Relaxed crystal structures

Rh2Sn (Pnma), relaxed in PBEsol:
{"group": "Pnma", "cell": {"a": 5.516, "b": 4.2, "c": 8.021}, "sites": [["Rh", "4c", 0.0498, 0.25, 0.2262], ["Rh", "4c", 0.1658, 0.25, 0.5694], ["Sn", "4c", 0.187, 0.25, 0.8986]]}
